Relaxed surfaces of HfSe (P4/nmm)

Miller indices refer to the conventional cell with roughly a = 3.6 Å, c = 6.6 Å. A slab's termination, or an adsorbate's site, needn't be the most stable one. Unless it was free, the lattice is the bulk crystal's, which may come from another functional.

A (001) slab (4 Hf and 4 Se atoms), relaxed in r2SCAN+D4:
8
Lattice="3.5533 0 0 0 3.5533 0 0 0 25.2748" pbc="T T F"
Se 2.665 2.665 7.393
Hf 0.888 0.888 8.49
Hf 2.665 2.665 10.298
Se 0.888 0.888 11.375
Se 2.665 2.665 13.9
Hf 0.888 0.888 14.977
Hf 2.665 2.665 16.785
Se 0.888 0.888 17.882
